Relaxed structures: I4/mmm K2HgO2(001) on Fm-3m SrO(100)

8 cells of K2HgO2(001) on 9 of SrO(100), with [110] along [011]; the film is strained by +0.1% and +0.1% in the plane and +0.1% along its normal. The learned potential PET-MAD placed the film on the substrate, for up to three pairs of terminations. DFT then relaxed up to 6 Å on each side of the interface, with the rest of the substrate held and the rest of the film rigid, and the same atoms of each slab alone.

The interface (24 Hg, 48 K, 111 O and 63 Sr atoms), relaxed in r2SCAN+rVV10:
246
Lattice="10.9224 0 0 0 10.9224 0 0 0 50.4" pbc="T T F"
Sr 0 0 6.772
Sr 3.64 0 6.772
Sr 7.281 0 6.772
O 1.819 1.816 6.843
O 5.46 1.816 6.843
O 9.101 1.816 6.843
Sr 0 3.641 6.772
Sr 3.64 3.641 6.772
Sr 7.281 3.641 6.772
O 1.819 5.457 6.843
O 5.46 5.457 6.843
O 9.101 5.457 6.843
Sr 0 7.282 6.772
Sr 3.64 7.282 6.772
Sr 7.281 7.282 6.772
O 1.819 9.098 6.843
O 5.46 9.098 6.843
O 9.101 9.098 6.843
O 3.639 0.001 9.324
O 7.28 0.001 9.324
O 10.921 0.001 9.324
Sr 1.821 1.822 9.322
Sr 5.462 1.822 9.322
Sr 9.102 1.822 9.322
O 3.639 3.642 9.324
O 7.28 3.642 9.324
O 10.921 3.642 9.324
Sr 1.821 5.463 9.322
Sr 5.462 5.463 9.322
Sr 9.102 5.463 9.322
O 3.639 7.283 9.324
O 7.28 7.283 9.324
O 10.921 7.283 9.324
Sr 1.821 9.104 9.322
Sr 5.462 9.104 9.322
Sr 9.102 9.104 9.322
Sr 0 0 11.904
Sr 3.641 0 11.904
Sr 7.282 0 11.904
O 1.82 1.82 11.904
O 5.461 1.82 11.904
O 9.102 1.82 11.904
Sr 0 3.641 11.904
Sr 3.641 3.641 11.904
Sr 7.282 3.641 11.904
O 1.82 5.461 11.904
O 5.461 5.461 11.904
O 9.102 5.461 11.904
Sr 0 7.282 11.904
Sr 3.641 7.282 11.904
Sr 7.282 7.282 11.904
O 1.82 9.102 11.904
O 5.461 9.102 11.904
O 9.102 9.102 11.904
O 0 0 14.478
O 3.641 0 14.478
O 7.282 0 14.478
Sr 1.82 1.82 14.478
Sr 5.461 1.82 14.478
Sr 9.102 1.82 14.478
O 0 3.641 14.478
O 3.641 3.641 14.478
O 7.282 3.641 14.478
Sr 1.82 5.461 14.478
Sr 5.461 5.461 14.478
Sr 9.102 5.461 14.478
O 0 7.282 14.478
O 3.641 7.282 14.478
O 7.282 7.282 14.478
Sr 1.82 9.102 14.478
Sr 5.461 9.102 14.478
Sr 9.102 9.102 14.478
Sr 0 0 17.053
Sr 3.641 0 17.053
Sr 7.282 0 17.053
O 1.82 1.82 17.053
O 5.461 1.82 17.053
O 9.102 1.82 17.053
Sr 0 3.641 17.053
Sr 3.641 3.641 17.053
Sr 7.282 3.641 17.053
O 1.82 5.461 17.053
O 5.461 5.461 17.053
O 9.102 5.461 17.053
Sr 0 7.282 17.053
Sr 3.641 7.282 17.053
Sr 7.282 7.282 17.053
O 1.82 9.102 17.053
O 5.461 9.102 17.053
O 9.102 9.102 17.053
O 3.625 0 19.649
O 7.289 0.012 19.639
Sr 5.463 1.794 19.619
Sr 9.104 1.816 19.622
Sr 1.817 1.851 19.624
O 3.66 3.638 19.649
O 7.276 3.647 19.644
O 10.91 3.633 19.64
Sr 1.809 5.441 19.637
Sr 5.447 5.474 19.6
Sr 9.129 5.46 19.618
O -0.001 7.297 19.649
O 3.64 7.284 19.65
O 7.284 7.263 19.649
Sr 1.831 9.09 19.591
Sr 5.482 9.115 19.637
Sr 9.072 9.107 19.624
O 0.009 10.914 19.644
O 1.819 1.85 22.117
O 5.46 1.795 22.124
O 9.106 1.815 22.126
Sr 7.267 3.657 22.065
O 1.812 5.444 22.085
O 5.45 5.472 22.125
O 9.128 5.463 22.125
Sr 0.005 7.316 22.14
Sr 3.637 7.288 22.149
O 1.829 9.093 22.122
O 5.479 9.112 22.087
O 9.073 9.104 22.115
Sr 0.023 10.902 22.08
Sr 3.606 10.917 22.135
Sr 3.682 3.639 22.166
Sr 7.283 7.24 22.16
Sr 7.299 0.029 22.278
Sr 10.892 3.622 22.271
K 4.929 0.61 25.021
K 2.132 3.211 25.019
K 4.939 5.949 24.978
K 10.273 5.958 25.015
K 2.122 8.766 24.976
K 7.669 8.755 25.024
K 10.291 0.593 25.104
K 7.651 3.231 25.156
O 7.598 0.509 25.308
O 10.377 3.289 25.312
O 2.168 0.525 25.384
O 4.865 3.282 25.369
O 2.16 6.006 25.4
O 7.604 6.02 25.371
O 4.878 8.724 25.398
O 10.361 8.717 25.384
Hg 7.591 0.501 27.29
Hg 4.856 3.286 27.338
Hg 10.383 3.294 27.293
Hg 7.598 6.025 27.34
Hg 10.368 8.71 27.349
Hg 2.17 0.515 27.35
Hg 2.164 6.012 27.359
Hg 4.869 8.717 27.358
O 2.15 0.537 29.321
O 7.613 0.534 29.253
O 4.885 3.264 29.306
O 10.345 3.266 29.257
O 2.149 5.992 29.336
O 7.614 5.994 29.309
O 4.888 8.73 29.334
O 10.342 8.729 29.32
K 4.883 0.535 29.692
K 10.345 0.535 29.692
K 2.153 3.266 29.692
K 7.614 3.266 29.692
K 4.883 5.996 29.692
K 10.345 5.996 29.692
K 2.153 8.727 29.692
K 7.614 8.727 29.692
K 2.152 0.535 31.933
K 7.614 0.535 31.933
K 4.883 3.266 31.933
K 10.344 3.266 31.933
K 2.152 5.996 31.933
K 7.614 5.996 31.933
K 4.883 8.727 31.933
K 10.344 8.727 31.933
O 4.883 0.534 32.327
O 10.345 0.534 32.327
O 2.153 3.265 32.327
O 7.614 3.265 32.327
O 4.883 5.996 32.327
O 10.345 5.996 32.327
O 2.153 8.726 32.327
O 7.614 8.726 32.327
Hg 4.882 0.534 34.314
Hg 10.343 0.534 34.314
Hg 2.151 3.264 34.314
Hg 7.613 3.264 34.314
Hg 4.882 5.995 34.314
Hg 10.343 5.995 34.314
Hg 2.151 8.726 34.314
Hg 7.613 8.726 34.314
O 4.883 0.535 36.301
O 10.344 0.535 36.301
O 2.153 3.265 36.301
O 7.614 3.265 36.301
O 4.883 5.996 36.301
O 10.344 5.996 36.301
O 2.153 8.726 36.301
O 7.614 8.726 36.301
K 2.153 0.535 36.694
K 7.614 0.535 36.694
K 4.883 3.266 36.694
K 10.345 3.266 36.694
K 2.153 5.996 36.694
K 7.614 5.996 36.694
K 4.883 8.727 36.694
K 10.345 8.727 36.694
K 4.883 0.535 38.935
K 10.344 0.535 38.935
K 2.152 3.266 38.935
K 7.614 3.266 38.935
K 4.883 5.996 38.935
K 10.344 5.996 38.935
K 2.152 8.727 38.935
K 7.614 8.727 38.935
O 2.148 0.533 39.319
O 7.609 0.533 39.319
O 4.878 3.263 39.319
O 10.339 3.263 39.319
O 2.148 5.994 39.319
O 7.609 5.994 39.319
O 4.878 8.724 39.319
O 10.339 8.724 39.319
Hg 2.156 0.537 41.29
Hg 7.617 0.537 41.29
Hg 4.887 3.267 41.29
Hg 10.348 3.267 41.29
Hg 2.156 5.998 41.29
Hg 7.617 5.998 41.29
Hg 4.887 8.728 41.29
Hg 10.348 8.728 41.29
O 2.161 0.538 43.264
O 7.622 0.538 43.264
O 4.892 3.269 43.264
O 10.353 3.269 43.264
O 2.161 6 43.264
O 7.622 6 43.264
O 4.892 8.73 43.264
O 10.353 8.73 43.264
K 4.89 0.539 43.682
K 10.351 0.539 43.682
K 2.159 3.27 43.682
K 7.621 3.27 43.682
K 4.89 6 43.682
K 10.351 6 43.682
K 2.159 8.731 43.682
K 7.621 8.731 43.682

The strained slab of I4/mmm K2HgO2(001) alone (24 Hg, 48 K and 48 O atoms), relaxed in r2SCAN+rVV10:
120
Lattice="10.9224 0 0 0 10.9224 0 0 0 32" pbc="T T F"
K 4.892 0.542 6.658
K 10.353 0.542 6.657
K 2.161 3.272 6.658
K 7.623 3.272 6.658
K 4.892 6.003 6.658
K 10.353 6.002 6.658
K 2.161 8.733 6.658
K 7.623 8.733 6.658
O 2.163 0.543 7.046
O 7.624 0.543 7.047
O 4.893 3.273 7.047
O 10.354 3.273 7.047
O 2.163 6.003 7.046
O 7.624 6.003 7.047
O 4.894 8.734 7.046
O 10.354 8.734 7.046
Hg 2.155 0.535 9.016
Hg 7.617 0.535 9.017
Hg 4.886 3.266 9.016
Hg 10.347 3.266 9.017
Hg 2.155 5.996 9.016
Hg 7.617 5.996 9.016
Hg 4.886 8.727 9.016
Hg 10.347 8.727 9.016
O 2.147 0.527 10.984
O 7.609 0.527 10.985
O 4.878 3.258 10.984
O 10.339 3.258 10.985
O 2.147 5.989 10.984
O 7.609 5.989 10.984
O 4.878 8.719 10.984
O 10.339 8.719 10.984
K 4.879 0.528 11.378
K 10.34 0.528 11.378
K 2.148 3.259 11.378
K 7.61 3.259 11.378
K 4.879 5.989 11.378
K 10.34 5.989 11.378
K 2.148 8.72 11.378
K 7.61 8.72 11.378
K 2.148 0.528 13.62
K 7.609 0.528 13.62
K 4.879 3.259 13.62
K 10.34 3.259 13.62
K 2.148 5.989 13.62
K 7.609 5.989 13.62
K 4.879 8.72 13.62
K 10.34 8.72 13.62
O 4.879 0.528 14.013
O 10.34 0.528 14.013
O 2.149 3.258 14.013
O 7.61 3.258 14.013
O 4.879 5.989 14.013
O 10.34 5.989 14.013
O 2.149 8.719 14.013
O 7.61 8.719 14.013
Hg 4.878 0.527 16.001
Hg 10.339 0.527 16.001
Hg 2.147 3.258 16.001
Hg 7.608 3.258 16.001
Hg 4.878 5.988 16.001
Hg 10.339 5.988 16.001
Hg 2.147 8.719 16.001
Hg 7.608 8.719 16.001
O 4.879 0.528 17.988
O 10.34 0.528 17.988
O 2.148 3.258 17.988
O 7.609 3.258 17.988
O 4.879 5.989 17.988
O 10.34 5.989 17.988
O 2.148 8.72 17.988
O 7.609 8.72 17.988
K 2.148 0.528 18.38
K 7.61 0.528 18.38
K 4.879 3.259 18.38
K 10.34 3.259 18.38
K 2.148 5.989 18.38
K 7.61 5.989 18.38
K 4.879 8.72 18.38
K 10.34 8.72 18.38
K 4.879 0.528 20.622
K 10.34 0.528 20.622
K 2.148 3.259 20.622
K 7.609 3.259 20.622
K 4.879 5.989 20.622
K 10.34 5.989 20.622
K 2.148 8.72 20.622
K 7.609 8.72 20.622
O 2.143 0.526 21.005
O 7.604 0.526 21.005
O 4.874 3.256 21.005
O 10.335 3.256 21.005
O 2.143 5.987 21.005
O 7.604 5.987 21.005
O 4.874 8.718 21.005
O 10.335 8.718 21.005
Hg 2.152 0.53 22.976
Hg 7.613 0.53 22.976
Hg 4.882 3.26 22.976
Hg 10.344 3.26 22.976
Hg 2.152 5.991 22.976
Hg 7.613 5.991 22.976
Hg 4.882 8.722 22.976
Hg 10.344 8.722 22.976
O 2.157 0.531 24.951
O 7.618 0.531 24.951
O 4.887 3.262 24.951
O 10.348 3.262 24.951
O 2.157 5.993 24.951
O 7.618 5.993 24.951
O 4.887 8.723 24.951
O 10.348 8.723 24.951
K 4.886 0.532 25.369
K 10.347 0.532 25.369
K 2.155 3.263 25.369
K 7.616 3.263 25.369
K 4.886 5.994 25.369
K 10.347 5.994 25.369
K 2.155 8.724 25.369
K 7.616 8.724 25.369
